Relaxed point defects in Al2GeTe (I-42d)

Each is one defect in a periodic cell, named by the atoms that it adds and removes. Nearby atoms may have rearranged, and its site needn't be the most stable one. Unless it was free, the lattice is the bulk crystal's, which may come from another functional.

One interstitial Ge atom (Al24Ge13Te12, charge -4), loosely relaxed in r2SCAN:
49
Lattice="2.991 -8.9731 -5.9825 2.991 8.9731 -5.9825 8.9731 -2.991 5.9825" pbc="T T T"
Ge 6.249 -2.959 -8.676
Al 4.391 -4.309 -7.754
Al 4.737 1.628 -7.679
Al 7.732 -1.671 -7.317
Ge 3.172 2.766 -6.306
Te 6 -6.004 -6.043
Te 6.087 0.008 -5.983
Te 11.908 -0.057 -5.876
Ge 9.061 -2.943 -5.799
Ge 2.937 8.679 -5.828
Al 4.274 -7.558 -4.59
Al 3.783 4.443 -4.57
Al 13.777 -5.048 -4.467
Al 7.742 -4.537 -4.475
Al 4.194 -1.452 -4.544
Al 7.769 1.518 -4.408
Al 10.3 -1.507 -4.262
Te 5.839 3.009 -3.153
Ge 3.147 -5.954 -3.127
Ge 2.959 0.113 -3.073
Te 6.072 -8.919 -2.986
Ge 9.102 -5.988 -3.018
Te 12.127 -3.118 -3.025
Te 5.996 -2.956 -2.994
Te 11.94 2.96 -2.965
Ge 9.021 0.05 -2.859
Al 7.092 4.954 -1.791
Al 1.491 -1.198 -1.56
Al 7.576 -7.187 -1.504
Al 4.511 -4.708 -1.49
Al 10.486 -4.658 -1.468
Al 4.527 1.248 -1.546
Al 7.49 -1.201 -1.434
Al 10.22 -11.113 -1.209
Al 10.354 1.27 -1.136
Te 8.708 3.438 -0.458
Ge 12.003 -6.007 -0.086
Ge 6.022 -5.984 -0.001
Te 2.987 -2.955 -0.045
Ge 6.08 0.182 0.005
Te 9.003 -2.915 0.075
Al 4.796 -1.363 1.361
Al 10.729 -7.454 1.469
Al 7.228 -4.465 1.521
Ge 10.05 1.439 1.495
Al 7.576 1.582 1.463
Al 10.768 -1.087 1.556
Ge 5.844 -2.942 2.882
Te 8.694 -0.458 3.469

One interstitial Ge atom (Al24Ge13Te12, charge +1, atomic moments summing to 0.5 μB), relaxed in r2SCAN:
49
Lattice="2.991 -8.9731 -5.9825 2.991 8.9731 -5.9825 8.9731 -2.991 5.9825" pbc="T T T"
Ge 5.989 -2.918 -8.94
Ge 5.984 2.958 -8.936
Al 4.57 -4.234 -7.446
Al 7.469 -1.674 -7.44
Al 4.456 1.764 -7.448
Ge 3.054 -8.93 -5.967
Te 6.046 -6.005 -5.985
Ge 3.031 -3.058 -5.974
Ge 8.986 2.929 -5.955
Ge 8.948 -2.882 -5.923
Te 5.961 0.041 -5.934
Te 11.979 -0.008 -5.949
Al 4.28 -7.458 -4.459
Al 7.769 -4.499 -4.505
Al 4.236 -1.52 -4.501
Al 13.754 -4.368 -4.426
Al 10.248 -1.467 -4.399
Al 7.687 1.53 -4.411
Al 4.229 4.566 -4.437
Te 6.019 -8.974 -2.991
Ge 8.967 -6.024 -3.018
Te 5.934 -3.099 -3.035
Ge 3.068 0.007 -3.001
Te 6.006 3.094 -2.951
Te 11.952 -2.983 -2.917
Ge 8.969 0.037 -2.907
Al 10.494 -10.723 -1.46
Al 7.496 -7.254 -1.482
Al 10.509 -4.876 -1.514
Al 7.44 -1.477 -1.548
Al 1.569 -1.191 -1.465
Al 4.56 1.286 -1.542
Al 10.532 1.504 -1.506
Al 7.472 4.933 -1.472
Al 4.468 -4.794 -1.433
Ge 6.034 -0.034 -0.061
Ge 8.977 0.007 -0.107
Te 9.005 -3.208 -0.01
Te 3.024 -2.974 0.017
Ge 11.942 0.091 0.011
Te 8.985 3.259 0.01
Al 10.768 -7.521 1.509
Al 7.212 -4.539 1.52
Al 4.79 -1.476 1.509
Al 10.726 -1.536 1.506
Al 7.288 1.537 1.464
Te 9.072 -5.92 2.965
Ge 6.041 -2.96 2.977
Te 9.02 0.007 3.065

One interstitial Ge atom (Al24Ge13Te12, charge -1, atomic moments summing to 0.5 μB), loosely relaxed in r2SCAN:
49
Lattice="2.991 -8.9731 -5.9825 2.991 8.9731 -5.9825 8.9731 -2.991 5.9825" pbc="T T T"
Ge 5.981 -0.008 -11.908
Ge 5.972 -3.055 -8.949
Al 4.06 2.087 -7.818
Al 4.468 -4.268 -7.46
Al 7.358 -1.747 -7.42
Te 6.229 0.812 -7.413
Ge 8.916 -2.993 -5.967
Te 5.942 -6.013 -5.946
Ge 8.928 2.878 -5.922
Ge 2.982 3.044 -5.857
Te 6.003 5.961 -5.945
Ge 6.465 -0.623 -5.233
Al 7.69 -4.505 -4.455
Al 4.312 -1.547 -4.463
Al 10.146 -1.463 -4.513
Al 13.723 -4.49 -4.419
Al 7.792 1.294 -4.386
Al 4.317 4.472 -4.41
Al 4.159 -7.509 -4.344
Ge 2.882 -5.706 -3.176
Te 6.078 -9.078 -3.056
Te 11.847 -2.981 -3.097
Ge 8.948 -6.016 -2.993
Ge 3.018 -0.046 -2.975
Te 6.029 2.94 -2.954
Te 11.95 3.027 -2.958
Ge 8.982 5.957 -2.974
Te 5.965 -3.107 -2.853
Ge 9.144 -0.002 -2.835
Al 10.466 -10.752 -1.459
Al 7.428 -7.264 -1.521
Al 10.423 -4.699 -1.548
Al 7.529 -1.268 -1.496
Al 4.475 1.242 -1.472
Al 7.452 4.745 -1.476
Al 4.408 -4.867 -1.424
Al 1.516 -1.233 -1.442
Al 10.513 1.307 -1.338
Ge 11.982 -5.858 -0.098
Te 8.947 -8.969 -0.027
Te 8.965 -3.024 0.039
Ge 6.023 -0.008 -0.037
Te 8.951 3.03 0.042
Al 10.618 -7.268 1.316
Al 7.188 -4.532 1.505
Al 4.829 -1.512 1.472
Al 10.73 -1.548 1.526
Al 7.222 1.476 1.503
Te 8.964 -0.043 3.007

One interstitial Al atom (Al25Ge12Te12, charge +3), relaxed in r2SCAN:
49
Lattice="2.991 -8.9731 -5.9825 2.991 8.9731 -5.9825 8.9731 -2.991 5.9825" pbc="T T T"
Ge 6.03 -3.04 -8.999
Te 8.933 -0.023 -8.991
Al 4.502 1.7 -7.542
Al 4.485 -4.288 -7.403
Al 7.481 -1.676 -7.423
Te 5.964 -6.025 -5.978
Ge 8.921 -3.018 -5.981
Te 5.941 0.007 -5.985
Te 11.935 -0.014 -5.989
Ge 2.987 3.01 -5.974
Al 4.193 -7.471 -4.457
Al 7.688 -4.52 -4.49
Al 13.708 -4.42 -4.501
Al 4.228 -1.543 -4.497
Al 10.195 -1.503 -4.519
Al 7.775 1.482 -4.508
Al 4.464 4.469 -4.515
Ge 8.938 -5.998 -3.004
Ge 2.966 -5.948 -2.987
Te 5.968 -3.02 -3.02
Te 11.929 -3.007 -2.994
Ge 8.951 -0.052 -3.004
Ge 3.008 -0.043 -3.007
Te 6.003 2.935 -2.983
Al 10.465 1.259 -1.617
Al 7.361 4.857 -1.624
Al 7.454 -7.253 -1.513
Al 4.505 -4.756 -1.507
Al 10.439 -4.775 -1.518
Al 1.491 -1.261 -1.524
Al 7.453 -1.287 -1.521
Al 4.451 1.217 -1.495
Al 10.328 -10.848 -1.369
Ge 5.959 -0.041 -0.05
Ge 5.987 -5.996 -0.025
Ge 11.944 -5.981 -0.03
Te 3.033 -2.975 -0.047
Te 8.959 -3.017 -0.047
Ge 0.044 0 -0.014
Te 8.949 2.984 -0.032
Al 10.713 -7.489 1.464
Al 7.231 -4.517 1.461
Al 10.692 -1.616 1.484
Al 4.724 -1.478 1.496
Al 7.099 1.472 1.466
Al 10.648 1.487 1.508
Ge 5.998 -3.001 2.932
Te 8.985 -5.977 2.958
Te 8.929 -0.039 2.971

One interstitial Al atom (Al25Ge12Te12, charge +1), relaxed in r2SCAN:
49
Lattice="2.991 -8.9731 -5.9825 2.991 8.9731 -5.9825 8.9731 -2.991 5.9825" pbc="T T T"
Ge 5.994 -2.971 -8.976
Ge 5.942 2.963 -8.962
Al 4.541 -4.213 -7.458
Al 7.478 -1.73 -7.48
Al 4.447 1.723 -7.476
Te 5.991 -6.006 -5.987
Ge 8.945 -2.968 -5.97
Te 5.968 -0.004 -5.982
Te 11.957 0.001 -5.979
Ge 8.968 2.97 -5.968
Te 5.988 5.976 -5.962
Al 4.225 -7.477 -4.47
Al 7.717 -4.499 -4.51
Al 13.735 -4.456 -4.471
Al 4.233 -1.529 -4.516
Al 10.207 -1.493 -4.479
Al 7.704 1.495 -4.47
Al 4.228 4.501 -4.469
Te 5.986 -8.964 -2.996
Ge 8.914 -5.947 -2.963
Te 5.9 -3.097 -3.038
Te 11.941 -3.003 -2.993
Ge 3.113 -0.042 -2.951
Ge 8.963 0.003 -2.974
Te 5.984 3.014 -2.979
Al 7.367 -1.363 -1.628
Al 10.567 1.377 -1.631
Al 10.455 -10.746 -1.467
Al 7.458 -7.239 -1.479
Al 4.43 -4.8 -1.453
Al 10.48 -4.771 -1.508
Al 1.556 -1.214 -1.462
Al 4.555 1.263 -1.473
Al 7.451 4.793 -1.492
Ge 11.962 -6.011 -0.02
Te 8.987 -3.028 0.004
Ge 0.024 0.007 0
Ge 6.045 -0.026 0.018
Al 8.991 -0.015 0.001
Ge 11.925 0.038 -0.01
Te 8.976 3.044 -0.007
Al 10.742 -7.499 1.481
Al 7.199 -4.483 1.492
Al 4.741 -1.494 1.518
Al 10.825 -1.532 1.592
Al 7.194 1.538 1.58
Te 9.06 -5.892 2.926
Ge 5.986 -2.988 2.997
Te 9.003 -0.005 3.059

One interstitial Al atom (Al25Ge12Te12, charge +2, atomic moments summing to 0.4 μB), relaxed in r2SCAN:
49
Lattice="2.991 -8.9731 -5.9825 2.991 8.9731 -5.9825 8.9731 -2.991 5.9825" pbc="T T T"
Ge 5.994 -2.956 -8.956
Ge 5.942 2.965 -8.937
Al 4.551 -4.224 -7.458
Al 7.482 -1.709 -7.471
Al 4.424 1.719 -7.476
Ge 3.012 -8.953 -5.978
Te 5.996 -6.027 -5.985
Te 5.965 0.018 -5.967
Te 11.958 -0.006 -5.959
Ge 8.979 2.954 -5.956
Ge 8.945 -2.938 -5.946
Al 7.725 -4.51 -4.526
Al 13.75 -4.454 -4.467
Al 4.231 -1.524 -4.535
Al 4.204 4.534 -4.473
Al 4.226 -7.48 -4.448
Al 10.234 -1.5 -4.44
Al 7.689 1.517 -4.437
Te 5.888 -3.116 -3.055
Te 6 -8.968 -2.998
Ge 8.915 -5.97 -2.973
Te 11.95 -3.02 -2.983
Ge 3.104 -0.042 -2.956
Te 5.968 3.046 -2.988
Ge 8.983 5.984 -2.972
Ge 8.957 0.003 -2.93
Al 7.339 -1.425 -1.659
Al 10.585 1.43 -1.651
Al 10.449 -10.739 -1.456
Al 7.466 -7.26 -1.473
Al 10.497 -4.796 -1.524
Al 1.547 -1.204 -1.454
Al 4.573 1.277 -1.496
Al 7.434 4.818 -1.486
Al 4.432 -4.807 -1.429
Al 8.985 -0.024 -0.079
Ge 11.968 -6.028 -0.02
Te 3.001 -2.986 0.014
Te 8.973 -3.028 -0.013
Ge 6.076 -0.05 -0.012
Ge 11.88 0.056 -0.016
Te 8.985 3.046 -0.019
Al 10.753 -7.513 1.485
Al 7.184 -4.485 1.502
Al 4.759 -1.501 1.53
Al 10.791 -1.534 1.587
Al 7.221 1.532 1.561
Te 9.068 -5.887 2.913
Te 8.998 -0.007 3.042

Te in place of one Al atom (Al23Ge12Te13, charge +3), relaxed in r2SCAN:
48
Lattice="2.991 -8.9731 -5.9825 2.991 8.9731 -5.9825 8.9731 -2.991 5.9825" pbc="T T T"
Ge 6.034 -3.057 -8.978
Ge 5.872 3.042 -8.886
Te 9.091 -0.259 -8.746
Al 4.318 -4.132 -7.574
Al 7.387 -1.847 -7.362
Al 4.456 1.604 -7.426
Te 6.065 -5.716 -6.224
Ge 9.081 -2.997 -5.99
Ge 3.026 2.987 -6.009
Te 6.001 5.97 -5.972
Te 5.993 -0.035 -5.936
Te 4.368 -7.488 -4.499
Al 7.689 -4.4 -4.465
Al 4.188 -1.467 -4.466
Al 7.769 1.488 -4.482
Al 4.287 4.433 -4.504
Al 13.644 -4.533 -4.379
Al 10.226 -1.482 -4.438
Ge 8.952 -5.973 -3.045
Te 5.935 -2.968 -2.991
Te 11.932 -3.029 -2.964
Ge 2.965 0.05 -2.99
Ge 8.964 0 -2.968
Te 6.04 2.996 -3.014
Al 4.507 1.277 -1.554
Al 10.435 -10.604 -1.532
Al 7.483 -7.201 -1.486
Al 4.537 -4.723 -1.459
Al 10.351 -4.709 -1.471
Al 1.557 -1.289 -1.518
Al 7.432 -1.217 -1.494
Al 10.502 1.226 -1.515
Al 7.531 4.714 -1.525
Ge 11.858 5.885 -0.077
Te 8.983 -8.952 0.011
Ge 6.003 -5.986 0.017
Ge 11.91 -5.903 -0.015
Te 8.934 -2.941 -0.01
Ge 5.938 0.049 -0.007
Te 9.02 2.993 -0.02
Al 10.702 -7.444 1.427
Al 7.218 1.531 1.445
Al 7.275 -4.489 1.482
Al 4.81 -1.539 1.484
Al 10.722 -1.485 1.456
Te 8.948 0.031 2.929
Te 9.002 -5.989 2.997
Ge 6.049 -3.019 3

Te in place of one Al atom (Al23Ge12Te13, charge +1), relaxed in r2SCAN:
48
Lattice="2.991 -8.9731 -5.9825 2.991 8.9731 -5.9825 8.9731 -2.991 5.9825" pbc="T T T"
Ge 6.003 -2.922 -9.052
Ge 5.872 3.036 -8.919
Te 9.127 -0.356 -8.656
Al 4.392 -4.073 -7.641
Al 4.46 1.63 -7.451
Al 7.441 -1.918 -7.341
Te 6.097 -5.637 -6.309
Te 6 -0.036 -5.965
Ge 3.023 2.987 -6.002
Ge 8.99 2.972 -5.982
Ge 9.021 -3.077 -5.891
Te 11.978 -0.014 -5.921
Te 4.467 -7.437 -4.514
Al 13.681 -4.42 -4.471
Al 4.215 -1.483 -4.486
Al 7.738 1.508 -4.479
Al 4.243 4.491 -4.504
Al 7.735 -4.52 -4.418
Al 10.187 -1.488 -4.449
Ge 8.913 -6.076 -2.967
Te 5.959 -2.995 -3
Te 11.909 -3.02 -2.972
Ge 2.993 0.036 -3.009
Ge 8.949 0.015 -2.97
Te 6.013 3.027 -3.014
Al 10.431 -10.6 -1.562
Al 10.357 -4.752 -1.483
Al 4.523 -4.737 -1.477
Al 1.545 -1.23 -1.505
Al 7.415 -1.205 -1.487
Al 10.492 1.232 -1.505
Al 4.478 1.309 -1.537
Al 7.512 4.738 -1.474
Al 7.462 -7.319 -1.447
Ge 11.936 -5.928 -0.033
Te 3.007 -2.989 -0.007
Te 8.932 -2.958 -0.015
Ge 5.906 0.039 0.001
Te 9.014 2.992 -0.007
Al 10.722 -7.447 1.441
Al 7.263 -4.512 1.491
Al 4.78 -1.534 1.52
Al 10.72 -1.491 1.463
Al 7.204 1.515 1.459
Te 8.962 0.042 2.927
Te 9.013 -5.98 3.003
Ge 6.034 -3.036 2.994
Ge 8.874 -2.978 5.879

Te in place of one Al atom (Al23Ge12Te13, charge +2, atomic moments summing to 0.6 μB), relaxed in r2SCAN:
48
Lattice="2.991 -8.9731 -5.9825 2.991 8.9731 -5.9825 8.9731 -2.991 5.9825" pbc="T T T"
Ge 6.013 -2.988 -9.015
Ge 5.872 3.047 -8.898
Te 9.121 -0.304 -8.701
Al 4.357 -4.109 -7.601
Al 7.411 -1.874 -7.357
Al 4.455 1.622 -7.439
Te 6.08 -5.69 -6.256
Te 5.995 -0.03 -5.953
Ge 3.021 2.99 -6.004
Ge 8.992 2.98 -5.973
Ge 9.042 -3.034 -5.946
Te 11.976 -0.004 -5.948
Te 4.403 -7.462 -4.509
Al 4.202 -1.475 -4.48
Al 7.752 1.499 -4.478
Al 4.263 4.463 -4.502
Al 7.715 -4.458 -4.437
Al 13.659 -4.477 -4.426
Al 10.202 -1.486 -4.443
Ge 8.932 -6.024 -3.006
Te 5.949 -2.976 -2.999
Te 11.92 -3.02 -2.969
Ge 2.98 0.043 -3.006
Ge 8.957 0.008 -2.97
Te 6.025 3.013 -3.01
Al 4.495 1.285 -1.55
Al 10.436 -10.604 -1.549
Al 7.481 -7.255 -1.46
Al 4.536 -4.727 -1.468
Al 10.358 -4.733 -1.481
Al 1.557 -1.255 -1.511
Al 7.429 -1.211 -1.488
Al 10.497 1.231 -1.511
Al 7.522 4.725 -1.494
Ge 11.858 5.933 -0.094
Ge 11.922 -5.919 -0.024
Te 3.009 -2.998 0.003
Te 8.935 -2.956 -0.014
Ge 5.925 0.043 -0.005
Te 9.016 2.989 -0.012
Al 10.708 -7.444 1.435
Al 7.269 -4.501 1.488
Al 4.802 -1.539 1.496
Al 10.718 -1.489 1.459
Al 7.21 1.522 1.454
Te 8.956 0.036 2.929
Te 9.009 -5.98 3.003
Ge 6.04 -3.029 2.999

Al in place of one Te atom (Al25Ge12Te11, charge +1), relaxed in r2SCAN:
48
Lattice="2.991 -8.9731 -5.9825 2.991 8.9731 -5.9825 8.9731 -2.991 5.9825" pbc="T T T"
Ge 5.935 -3.025 -9.079
Al 7.427 -1.675 -7.693
Al 4.593 1.659 -7.647
Al 4.517 -4.201 -7.472
Te 5.995 -5.933 -5.968
Ge 14.917 -2.968 -5.985
Ge 8.84 -2.864 -6
Ge 3.128 -2.816 -5.994
Al 5.912 -0.089 -6.016
Ge 3.073 2.821 -5.976
Ge 8.836 2.853 -5.968
Te 5.956 5.961 -5.977
Al 13.653 -4.494 -4.554
Al 10.239 -1.435 -4.558
Al 4.225 -7.436 -4.538
Al 4.251 4.42 -4.523
Al 7.721 -4.432 -4.448
Al 4.393 -1.382 -4.316
Al 7.676 1.429 -4.313
Te 5.993 -8.927 -3.067
Ge 2.995 -5.91 -3.079
Te 11.921 -2.977 -3.079
Ge 8.988 -5.936 -2.965
Te 11.936 2.958 -2.989
Ge 8.921 5.994 -2.992
Te 5.987 -3.034 -2.879
Ge 8.981 -0.101 -2.946
Ge 2.946 -0.031 -2.897
Te 5.922 2.973 -2.941
Al 10.467 -10.711 -1.528
Al 7.459 -7.21 -1.503
Al 4.43 -4.77 -1.47
Al 10.491 -4.671 -1.481
Al 10.504 1.173 -1.499
Al 7.394 4.79 -1.513
Al 1.437 -1.272 -1.442
Al 7.49 -1.3 -1.413
Al 4.441 1.232 -1.426
Te 9.015 -8.91 -0.043
Ge 6 0.014 0.01
Te 8.931 2.976 -0.05
Te 8.92 -3.059 0.083
Al 10.777 -7.346 1.446
Al 7.11 -4.578 1.549
Al 4.735 -1.488 1.463
Al 7.215 1.51 1.523
Al 10.709 -1.56 1.552
Te 8.994 0.025 3

Al in place of one Te atom (Al25Ge12Te11, charge +3), relaxed in r2SCAN:
48
Lattice="2.991 -8.9731 -5.9825 2.991 8.9731 -5.9825 8.9731 -2.991 5.9825" pbc="T T T"
Ge 5.942 -2.996 -9.018
Al 7.725 -2 -7.733
Al 4.387 1.874 -7.726
Al 4.533 -4.274 -7.485
Te 5.986 -5.98 -5.972
Ge 8.926 2.888 -5.985
Ge 8.982 -3.025 -5.948
Ge 3.009 2.902 -5.924
Al 4.783 1.073 -4.934
Al 13.774 -4.475 -4.573
Al 4.256 -7.519 -4.515
Al 7.729 -4.523 -4.473
Al 10.248 -1.477 -4.546
Al 7.612 1.428 -4.516
Al 4.276 4.512 -4.488
Al 4.126 -1.717 -4.35
Te 11.975 -2.998 -3.053
Te 6.007 -8.982 -3.014
Ge 3.075 -5.957 -3.045
Ge 8.98 -5.992 -2.988
Te 6.009 -3.01 -2.969
Ge 8.937 -0.055 -3.047
Ge 3.055 0.085 -3.032
Te 5.986 3.033 -2.936
Al 10.465 1.227 -1.587
Al 10.495 -10.736 -1.542
Al 7.5 -7.245 -1.488
Al 4.524 -4.767 -1.48
Al 10.459 -4.712 -1.531
Al 1.54 -1.318 -1.517
Al 7.496 -1.259 -1.477
Al 4.525 1.286 -1.413
Al 7.591 4.772 -1.44
Ge 11.981 -5.979 -0.094
Ge 0.066 0.01 -0.085
Te 9.012 -8.999 -0.042
Te 8.927 -3.058 -0.003
Te 3.03 -3.013 -0.031
Ge 6.013 -0.014 0.001
Te 9.036 2.938 -0.008
Al 10.745 -7.496 1.436
Al 7.165 -4.573 1.506
Al 4.763 -1.498 1.489
Al 10.57 -1.544 1.489
Al 7.224 1.5 1.495
Te 9.017 -6.015 2.954
Ge 6.001 -3.002 2.964
Te 8.977 0.011 2.986

Al in place of one Te atom (Al25Ge12Te11, charge -1), relaxed in r2SCAN:
48
Lattice="2.991 -8.9731 -5.9825 2.991 8.9731 -5.9825 8.9731 -2.991 5.9825" pbc="T T T"
Ge 5.923 -3.036 -9.057
Al 7.216 -1.568 -7.582
Al 4.759 1.51 -7.566
Al 4.447 -4.226 -7.495
Te 5.987 -5.969 -6.035
Ge 14.943 -2.98 -5.966
Ge 8.781 -2.829 -6
Ge 3.203 2.824 -5.978
Te 6.001 5.97 -5.961
Ge 9.004 2.988 -5.928
Al 5.984 0.005 -5.706
Al 4.319 -1.499 -4.553
Al 4.254 -7.439 -4.522
Al 13.654 -4.503 -4.535
Al 7.682 -4.444 -4.485
Al 10.161 -1.458 -4.481
Al 7.686 1.456 -4.52
Al 4.297 4.435 -4.473
Te 5.97 -8.939 -3.019
Ge 8.974 -5.966 -3.035
Ge 3.026 -5.947 -3.026
Te 11.931 -3.007 -3.049
Ge 3 -0.091 -2.978
Ge 9.007 0.047 -2.95
Te 11.984 2.982 -2.96
Te 5.958 -3.022 -2.943
Te 6.019 3.023 -2.938
Al 10.477 -10.708 -1.497
Al 7.471 -7.185 -1.504
Al 4.522 -4.779 -1.46
Al 10.468 -4.748 -1.506
Al 7.496 -1.246 -1.511
Al 10.596 1.142 -1.474
Al 4.484 1.228 -1.532
Al 7.376 4.856 -1.493
Al 1.495 -1.245 -1.446
Te 8.959 2.992 -0.063
Te 8.955 -8.972 -0.016
Ge 11.943 -5.989 0.002
Te 8.988 -2.99 0.008
Ge 5.991 0.007 -0.029
Al 10.708 -7.479 1.475
Al 7.229 -4.478 1.52
Al 10.788 -1.556 1.51
Al 4.75 -1.464 1.489
Al 7.234 1.505 1.462
Te 8.991 -0.016 2.944
Ge 5.971 -2.964 3.003

Al in place of one Te atom (Al25Ge12Te11, charge -3), relaxed in r2SCAN:
48
Lattice="2.991 -8.9731 -5.9825 2.991 8.9731 -5.9825 8.9731 -2.991 5.9825" pbc="T T T"
Ge 6.034 -3.005 -8.954
Te 8.962 -0.022 -8.975
Ge 5.915 3.007 -8.944
Al 4.467 -4.184 -7.477
Al 7.31 -1.631 -7.312
Al 4.611 1.619 -7.326
Te 5.96 -5.989 -5.987
Ge 8.935 -2.995 -6.029
Al 5.97 0.007 -5.997
Te 11.932 -0.01 -5.974
Te 5.983 5.976 -5.975
Ge 14.927 -2.992 -5.929
Ge 8.966 2.971 -5.933
Al 4.359 -1.354 -4.642
Al 7.588 1.348 -4.636
Al 7.725 -4.471 -4.49
Al 10.151 -1.542 -4.474
Al 4.206 4.444 -4.474
Al 4.208 -7.459 -4.43
Al 13.697 -4.497 -4.408
Ge 8.953 -5.997 -2.999
Te 5.953 -3.007 -3
Te 11.934 -2.972 -2.992
Ge 2.977 -0.06 -3.01
Ge 8.975 0.056 -3.028
Te 6.001 2.993 -2.995
Te 11.954 3.008 -2.98
Al 7.49 -1.239 -1.566
Al 10.449 -10.723 -1.467
Al 7.438 -7.222 -1.498
Al 4.514 -4.778 -1.5
Al 10.477 -4.748 -1.52
Al 1.48 -1.217 -1.459
Al 4.465 1.245 -1.544
Al 10.462 1.223 -1.485
Al 7.443 4.741 -1.496
Ge 5.983 -0.005 -0.053
Ge 11.947 -5.949 0.02
Te 8.978 -2.975 -0.012
Ge 11.981 0.002 -0.047
Te 8.969 2.996 0
Al 10.734 -7.462 1.481
Al 7.224 -4.473 1.477
Al 4.733 -1.46 1.49
Al 10.77 -1.481 1.494
Al 7.204 1.488 1.476
Ge 5.974 -2.983 2.989
Te 8.954 -0.008 2.991

Al in place of one Te atom (Al25Ge12Te11, charge +2, atomic moments summing to 0.3 μB), relaxed in r2SCAN:
48
Lattice="2.991 -8.9731 -5.9825 2.991 8.9731 -5.9825 8.9731 -2.991 5.9825" pbc="T T T"
Ge 5.924 -2.965 -9.014
Al 7.683 -1.981 -7.692
Al 4.422 1.716 -7.662
Al 4.513 -4.268 -7.498
Te 5.984 -5.976 -5.991
Te 11.976 -0.053 -6.019
Ge 8.918 2.88 -5.953
Ge 8.975 -2.986 -5.91
Ge 3.08 2.913 -5.909
Al 4.929 0.844 -5.115
Al 13.756 -4.451 -4.579
Al 4.26 -7.508 -4.522
Al 7.711 -4.512 -4.471
Al 4.118 -1.711 -4.469
Al 10.194 -1.426 -4.497
Al 7.524 1.481 -4.462
Al 4.293 4.529 -4.455
Te 11.918 -3.01 -3.065
Ge 3.108 0.098 -3.07
Te 5.996 -8.995 -3.017
Ge 3.043 -6.012 -3.009
Ge 8.942 -6.013 -2.994
Te 5.978 -3.005 -2.992
Ge 8.932 0.034 -3.005
Te 6.016 3.141 -2.873
Al 10.516 -10.727 -1.55
Al 1.598 -1.299 -1.553
Al 7.471 -7.258 -1.473
Al 4.521 -4.791 -1.479
Al 10.433 -4.749 -1.531
Al 7.498 -1.252 -1.492
Al 10.517 1.212 -1.533
Al 4.561 1.322 -1.458
Al 7.568 4.828 -1.42
Ge 11.907 -6.068 -0.085
Ge 0.093 0.007 -0.102
Te 3.041 -3.007 -0.029
Te 8.94 -3.048 -0.007
Ge 6.011 -0.001 -0.015
Te 9.033 2.972 -0.007
Al 10.709 -7.557 1.469
Al 7.173 -4.568 1.505
Al 4.775 -1.489 1.484
Al 10.623 -1.522 1.472
Al 7.223 1.512 1.481
Te 9.028 -6.009 2.966
Ge 6.015 -2.988 2.969
Te 8.983 0.015 2.96
